Relaxed structures from a DFT study of SiCl3 adsorbed on Si-terminated tetragonal MoSi2(112) precovered with 12.1 O per nm²

They can include metastable forms and reference structures, such as a clean host or a free molecule. Learned potentials proposed many of the starting structures, and made any amorphous part.

A slab (Cl3Mo24O15Si61), relaxed in rev-vdW-DF2 with the first 48 atoms held:
103
Lattice="12.8556 0 0 -3.222 9.6417 0 0 0 27.5" pbc="T T F"
Si 3.178 3.18 6
Si 9.606 3.18 6
Si -0.039 6.394 6
Si 6.389 6.394 6
Si 3.172 9.608 6
Si 9.6 9.608 6
Si 5.609 2.397 6.673
Si 12.036 2.397 6.673
Si 2.392 5.611 6.673
Si 8.82 5.611 6.673
Si -0.825 8.825 6.673
Si 5.603 8.825 6.673
Mo 1.581 1.583 7.321
Mo 8.009 1.583 7.321
Mo 4.793 4.797 7.321
Mo 11.22 4.797 7.321
Mo 1.576 8.011 7.321
Mo 8.004 8.011 7.321
Si 3.982 0.769 7.968
Si 10.41 0.769 7.968
Si 0.765 3.983 7.968
Si 7.193 3.983 7.968
Si 3.977 7.197 7.968
Si 10.404 7.197 7.968
Si 3.196 3.199 8.641
Si 9.624 3.199 8.641
Si -0.02 6.413 8.641
Si 6.407 6.413 8.641
Si 3.191 9.627 8.641
Si 9.619 9.627 8.641
Mo 5.597 2.385 9.289
Mo 12.024 2.385 9.289
Mo 2.38 5.599 9.289
Mo 8.808 5.599 9.289
Mo -0.836 8.813 9.289
Mo 5.591 8.813 9.289
Si 1.57 1.571 9.937
Si 7.997 1.571 9.937
Si 4.781 4.785 9.937
Si 11.209 4.785 9.937
Si 1.564 7.999 9.937
Si 7.992 7.999 9.937
Si 4 0.787 10.609
Si 10.428 0.787 10.609
Si 0.784 4.001 10.609
Si 7.212 4.001 10.609
Si 3.995 7.215 10.609
Si 10.423 7.215 10.609
Mo 3.201 3.193 11.188
Mo 9.611 3.194 11.209
Mo -0.024 6.427 11.193
Mo 6.397 6.414 11.185
Mo 3.186 9.624 11.24
Mo 9.619 9.624 11.217
Si 5.59 2.434 11.996
Si 12.007 2.389 12.037
Si 2.429 5.572 12.002
Si 8.78 5.623 11.985
Si 5.587 8.802 11.995
Si -0.823 8.804 12.126
Si 8.101 1.631 12.544
Si 1.682 1.682 12.521
Si -1.534 4.872 12.496
Si 4.873 4.91 12.529
Si 1.635 8.084 12.531
Si 8.08 8.06 12.545
Mo 0.826 3.994 13.102
Mo 7.202 4.02 13.107
Mo 10.4 7.182 13.135
Mo 10.408 0.73 13.18
Mo 4.048 0.805 13.2
Mo 3.955 7.243 13.192
Si 6.162 0.553 14.399
O 12.257 0.793 14.64
Si 2.216 5.838 14.579
Si -2.875 9.049 14.592
Si 10.033 2.638 14.704
O 9.083 4.01 14.729
O 0.504 5.527 14.698
O 4.052 8.987 14.742
O 3.948 2.649 14.841
O 5.677 7.066 14.785
Si 5.824 8.807 14.796
Si -0.033 2.448 14.927
Si 5.593 3.211 14.958
Si 2.405 3.359 15.037
Si 6.588 5.626 14.991
Si 9.474 5.715 15.017
Si -0.876 6.495 15.007
Si -0.226 9.114 14.962
O 6.329 1.784 15.512
O 11.388 2.992 15.589
O -1.688 9.542 15.63
O 8.012 6.112 15.732
O 0.07 7.694 15.746
O 2.783 4.812 15.774
O 1.28 2.527 15.973
O 5.746 4.531 15.979
O 10.835 5.774 16.02
Si 6.264 9.277 17.084
Cl 9.048 1.662 17.368
Cl 8.264 9.021 17.546
Cl 5.128 8.202 18.41

A slab (Cl3Mo24O15Si61), relaxed in rev-vdW-DF2 with the first 48 atoms held:
103
Lattice="12.8556 0 0 -3.222 9.6417 0 0 0 27.5" pbc="T T F"
Si 3.178 3.18 6
Si 9.606 3.18 6
Si -0.039 6.394 6
Si 6.389 6.394 6
Si 3.172 9.608 6
Si 9.6 9.608 6
Si 5.609 2.397 6.673
Si 12.036 2.397 6.673
Si 2.392 5.611 6.673
Si 8.82 5.611 6.673
Si -0.825 8.825 6.673
Si 5.603 8.825 6.673
Mo 1.581 1.583 7.321
Mo 8.009 1.583 7.321
Mo 4.793 4.797 7.321
Mo 11.22 4.797 7.321
Mo 1.576 8.011 7.321
Mo 8.004 8.011 7.321
Si 3.982 0.769 7.968
Si 10.41 0.769 7.968
Si 0.765 3.983 7.968
Si 7.193 3.983 7.968
Si 3.977 7.197 7.968
Si 10.404 7.197 7.968
Si 3.196 3.199 8.641
Si 9.624 3.199 8.641
Si -0.02 6.413 8.641
Si 6.407 6.413 8.641
Si 3.191 9.627 8.641
Si 9.619 9.627 8.641
Mo 5.597 2.385 9.289
Mo 12.024 2.385 9.289
Mo 2.38 5.599 9.289
Mo 8.808 5.599 9.289
Mo -0.836 8.813 9.289
Mo 5.591 8.813 9.289
Si 1.57 1.571 9.937
Si 7.997 1.571 9.937
Si 4.781 4.785 9.937
Si 11.209 4.785 9.937
Si 1.564 7.999 9.937
Si 7.992 7.999 9.937
Si 4 0.787 10.609
Si 10.428 0.787 10.609
Si 0.784 4.001 10.609
Si 7.212 4.001 10.609
Si 3.995 7.215 10.609
Si 10.423 7.215 10.609
Mo 3.204 3.203 11.18
Mo 9.615 3.191 11.209
Mo -0.018 6.421 11.191
Mo 6.399 6.417 11.22
Mo 3.188 9.622 11.194
Mo 9.608 9.617 11.206
Si 5.609 2.367 11.982
Si 2.408 5.59 11.989
Si 8.807 5.593 12.011
Si 5.572 8.814 12.002
Si 12.01 2.372 12.056
Si -0.814 8.807 12.14
Si 1.733 1.645 12.491
Si 8.099 1.644 12.543
Si -1.5 4.844 12.489
Si 4.829 4.899 12.503
Si 1.647 8.106 12.55
Si 8.112 8.061 12.563
Mo 0.86 3.949 13.096
Mo 7.167 4.031 13.148
Mo 10.445 7.148 13.124
Mo 10.4 0.724 13.2
Mo 4.107 0.792 13.189
Mo 3.945 7.247 13.187
Si 5.599 2.672 14.512
Si 6.811 5.978 14.549
Si 2.255 5.78 14.56
Si -2.54 9.061 14.624
O 12.46 0.722 14.685
O 0.548 5.433 14.686
O 3.903 2.485 14.829
Si 10.034 2.593 14.778
O 9.094 3.98 14.757
O 5.677 7.172 14.778
Si 5.719 8.948 14.824
O 3.971 8.962 14.782
Si 0.012 2.396 14.936
Si 2.427 3.305 15.031
Si 9.541 5.666 14.969
Si -0.856 6.393 14.988
Si 5.826 0.273 15.073
Si 0.226 9.049 15.35
O 6.391 1.741 15.649
O 11.43 2.92 15.599
O 8.066 6.223 15.598
O -1.342 9.6 15.631
O 2.904 4.753 15.723
O 0.029 7.49 15.828
O 1.298 2.546 16.005
O 10.858 5.661 16
O 1.578 9.4 16.275
Si 6.144 9.407 17.121
Cl 9.091 1.852 17.299
Cl 8.091 9.029 17.668
Cl 4.859 8.531 18.454

A slab (Cl3Mo24O15Si61), relaxed in rev-vdW-DF2 with the first 48 atoms held:
103
Lattice="12.8556 0 0 -3.222 9.6417 0 0 0 27.5" pbc="T T F"
Si 3.178 3.18 6
Si 9.606 3.18 6
Si -0.039 6.394 6
Si 6.389 6.394 6
Si 3.172 9.608 6
Si 9.6 9.608 6
Si 5.609 2.397 6.673
Si 12.036 2.397 6.673
Si 2.392 5.611 6.673
Si 8.82 5.611 6.673
Si -0.825 8.825 6.673
Si 5.603 8.825 6.673
Mo 1.581 1.583 7.321
Mo 8.009 1.583 7.321
Mo 4.793 4.797 7.321
Mo 11.22 4.797 7.321
Mo 1.576 8.011 7.321
Mo 8.004 8.011 7.321
Si 3.982 0.769 7.968
Si 10.41 0.769 7.968
Si 0.765 3.983 7.968
Si 7.193 3.983 7.968
Si 3.977 7.197 7.968
Si 10.404 7.197 7.968
Si 3.196 3.199 8.641
Si 9.624 3.199 8.641
Si -0.02 6.413 8.641
Si 6.407 6.413 8.641
Si 3.191 9.627 8.641
Si 9.619 9.627 8.641
Mo 5.597 2.385 9.289
Mo 12.024 2.385 9.289
Mo 2.38 5.599 9.289
Mo 8.808 5.599 9.289
Mo -0.836 8.813 9.289
Mo 5.591 8.813 9.289
Si 1.57 1.571 9.937
Si 7.997 1.571 9.937
Si 4.781 4.785 9.937
Si 11.209 4.785 9.937
Si 1.564 7.999 9.937
Si 7.992 7.999 9.937
Si 4 0.787 10.609
Si 10.428 0.787 10.609
Si 0.784 4.001 10.609
Si 7.212 4.001 10.609
Si 3.995 7.215 10.609
Si 10.423 7.215 10.609
Mo 3.202 3.197 11.188
Mo 9.617 3.189 11.205
Mo -0.019 6.421 11.192
Mo 6.392 6.414 11.189
Mo 3.193 9.62 11.233
Mo 9.607 9.625 11.212
Si 5.576 8.807 11.946
Si 5.587 2.41 12.041
Si 12.019 2.383 12.023
Si 2.425 5.567 11.986
Si 8.783 5.614 11.98
Si -0.811 8.807 12.189
Si 8.101 1.645 12.53
Si 1.697 1.676 12.524
Si -1.536 4.869 12.495
Si 4.872 4.907 12.529
Si 8.101 8.047 12.534
Si 1.626 8.106 12.548
Mo 0.826 3.99 13.103
Mo 7.207 4.028 13.109
Mo 10.401 7.17 13.104
Mo 10.423 0.725 13.206
Mo 4.048 0.811 13.229
Mo 3.944 7.251 13.21
Si 5.752 8.725 14.441
Si 6.093 0.504 14.512
O 12.322 0.768 14.622
Si 10.099 2.698 14.618
Si 2.203 5.841 14.565
Si -2.738 9.053 14.557
O 9.111 4.029 14.726
O 0.505 5.543 14.664
O 3.965 2.665 14.824
O 4.048 8.975 14.777
Si -0.004 2.425 14.934
O 5.667 7.07 14.875
Si 5.617 3.219 14.969
Si 2.423 3.374 15.038
Si 6.613 5.631 15.019
Si 9.5 5.745 15.014
Si -0.854 6.564 14.981
O 6.353 1.791 15.53
Si -0.012 9.345 15.515
O 11.405 2.964 15.597
O 8.039 6.126 15.742
O 0.106 7.689 15.738
O -1.681 9.524 15.697
O 2.791 4.834 15.765
O 1.313 2.524 15.976
O 5.767 4.536 15.995
O 10.867 5.809 15.995
Si 3.988 0.314 17.676
Cl 2.627 9.053 17.868
Cl 4.182 2.31 18.149
Cl -0.499 9.101 19.05

A slab (Cl3Mo24O15Si61), relaxed in rev-vdW-DF2 with the first 48 atoms held:
103
Lattice="12.8556 0 0 -3.222 9.6417 0 0 0 27.5" pbc="T T F"
Si 3.178 3.18 6
Si 9.606 3.18 6
Si -0.039 6.394 6
Si 6.389 6.394 6
Si 3.172 9.608 6
Si 9.6 9.608 6
Si 5.609 2.397 6.673
Si 12.036 2.397 6.673
Si 2.392 5.611 6.673
Si 8.82 5.611 6.673
Si -0.825 8.825 6.673
Si 5.603 8.825 6.673
Mo 1.581 1.583 7.321
Mo 8.009 1.583 7.321
Mo 4.793 4.797 7.321
Mo 11.22 4.797 7.321
Mo 1.576 8.011 7.321
Mo 8.004 8.011 7.321
Si 3.982 0.769 7.968
Si 10.41 0.769 7.968
Si 0.765 3.983 7.968
Si 7.193 3.983 7.968
Si 3.977 7.197 7.968
Si 10.404 7.197 7.968
Si 3.196 3.199 8.641
Si 9.624 3.199 8.641
Si -0.02 6.413 8.641
Si 6.407 6.413 8.641
Si 3.191 9.627 8.641
Si 9.619 9.627 8.641
Mo 5.597 2.385 9.289
Mo 12.024 2.385 9.289
Mo 2.38 5.599 9.289
Mo 8.808 5.599 9.289
Mo -0.836 8.813 9.289
Mo 5.591 8.813 9.289
Si 1.57 1.571 9.937
Si 7.997 1.571 9.937
Si 4.781 4.785 9.937
Si 11.209 4.785 9.937
Si 1.564 7.999 9.937
Si 7.992 7.999 9.937
Si 4 0.787 10.609
Si 10.428 0.787 10.609
Si 0.784 4.001 10.609
Si 7.212 4.001 10.609
Si 3.995 7.215 10.609
Si 10.423 7.215 10.609
Mo 3.187 3.186 11.196
Mo 9.608 3.194 11.191
Mo -0.014 6.408 11.17
Mo 6.402 6.418 11.205
Mo 3.177 9.624 11.227
Mo 9.618 9.638 11.298
Si 5.584 2.408 12.018
Si 11.95 2.454 12.019
Si 2.413 5.574 12.001
Si 8.827 5.583 11.988
Si -0.731 8.735 11.97
Si 5.543 8.821 12.008
Si 8.058 1.662 12.525
Si -1.536 4.88 12.498
Si 4.86 4.906 12.532
Si 1.653 8.066 12.526
Si 1.666 1.704 12.569
Si 8.026 7.992 12.613
Mo 0.811 4.007 13.129
Mo 7.181 4.033 13.107
Mo -2.386 7.17 13.139
Mo 3.99 0.775 13.197
Mo 10.353 0.769 13.216
Mo 3.948 7.233 13.205
Si 9.563 9.515 13.7
Si 6.025 0.485 14.503
Si 2.256 5.777 14.601
Si -0.529 8.954 14.65
O 12.114 0.972 14.738
O 9.021 4.034 14.741
O 3.942 2.609 14.816
Si 9.963 2.658 14.819
O 0.532 5.521 14.785
O 5.646 7.09 14.812
O -2.234 8.809 14.783
Si 5.758 8.834 14.809
O 3.989 8.977 14.752
Si -0.085 2.559 14.973
Si 5.594 3.193 14.951
Si 2.399 3.294 15.034
Si 6.557 5.641 14.99
Si 9.419 5.727 15.013
Si -0.893 6.391 15.037
O 6.276 1.749 15.547
O 11.341 3.121 15.632
O 7.974 6.158 15.734
O -0.157 7.751 15.721
O 2.785 4.731 15.8
O 1.284 2.403 15.954
O 5.735 4.522 15.972
O 10.762 5.789 16.043
Si 6.14 9.392 17.094
Cl 9.011 1.857 17.189
Cl 8.076 9.112 17.701
Cl 4.845 8.569 18.456

A slab (Mo24O15Si60), relaxed in rev-vdW-DF2 with the first 48 atoms held:
99
Lattice="12.8556 0 0 -3.222 9.6417 0 0 0 27.5" pbc="T T F"
Si 3.178 3.18 6
Si 9.606 3.18 6
Si -0.039 6.394 6
Si 6.389 6.394 6
Si 3.172 9.608 6
Si 9.6 9.608 6
Si 5.609 2.397 6.673
Si 12.036 2.397 6.673
Si 2.392 5.611 6.673
Si 8.82 5.611 6.673
Si -0.825 8.825 6.673
Si 5.603 8.825 6.673
Mo 1.581 1.583 7.321
Mo 8.009 1.583 7.321
Mo 4.793 4.797 7.321
Mo 11.22 4.797 7.321
Mo 1.576 8.011 7.321
Mo 8.004 8.011 7.321
Si 3.982 0.769 7.968
Si 10.41 0.769 7.968
Si 0.765 3.983 7.968
Si 7.193 3.983 7.968
Si 3.977 7.197 7.968
Si 10.404 7.197 7.968
Si 3.196 3.199 8.641
Si 9.624 3.199 8.641
Si -0.02 6.413 8.641
Si 6.407 6.413 8.641
Si 3.191 9.627 8.641
Si 9.619 9.627 8.641
Mo 5.597 2.385 9.289
Mo 12.024 2.385 9.289
Mo 2.38 5.599 9.289
Mo 8.808 5.599 9.289
Mo -0.836 8.813 9.289
Mo 5.591 8.813 9.289
Si 1.57 1.571 9.937
Si 7.997 1.571 9.937
Si 4.781 4.785 9.937
Si 11.209 4.785 9.937
Si 1.564 7.999 9.937
Si 7.992 7.999 9.937
Si 4 0.787 10.609
Si 10.428 0.787 10.609
Si 0.784 4.001 10.609
Si 7.212 4.001 10.609
Si 3.995 7.215 10.609
Si 10.423 7.215 10.609
Mo 3.184 3.186 11.196
Mo 9.614 3.187 11.208
Mo -0.014 6.404 11.171
Mo 6.393 6.422 11.21
Mo 3.179 9.619 11.233
Mo 9.611 9.639 11.302
Si 5.577 2.407 12.021
Si 11.969 2.439 11.994
Si 2.403 5.561 11.98
Si 8.823 5.576 11.997
Si -0.732 8.734 11.971
Si 5.534 8.818 11.955
Si 8.041 1.665 12.529
Si -1.542 4.875 12.497
Si 4.852 4.902 12.533
Si 1.649 8.065 12.525
Si 1.673 1.697 12.574
Si 8.05 7.977 12.593
Mo 0.808 3.997 13.131
Mo 7.172 4.035 13.112
Mo -2.384 7.174 13.14
Mo 3.996 0.773 13.203
Mo 10.352 0.763 13.243
Mo 3.931 7.232 13.23
Si 9.575 9.519 13.705
Si 6.026 0.488 14.529
Si 5.682 8.739 14.457
Si 10.015 2.768 14.607
Si 2.245 5.75 14.577
Si -0.521 8.944 14.644
O 12.113 0.966 14.748
O 8.995 4.069 14.734
O 3.944 2.599 14.831
O 0.525 5.512 14.782
O -2.225 8.813 14.789
O 3.975 8.957 14.806
O 5.61 7.076 14.885
Si -0.09 2.553 14.975
Si 5.602 3.184 14.967
Si 2.4 3.285 15.04
Si 6.555 5.634 15.014
Si 9.409 5.765 15.02
Si -0.895 6.39 15.037
O 6.289 1.746 15.576
O 11.31 3.134 15.586
O 7.966 6.176 15.748
O -0.148 7.744 15.717
O 2.787 4.731 15.793
O 1.272 2.411 15.966
O 5.74 4.51 15.991
O 10.756 5.799 16.045
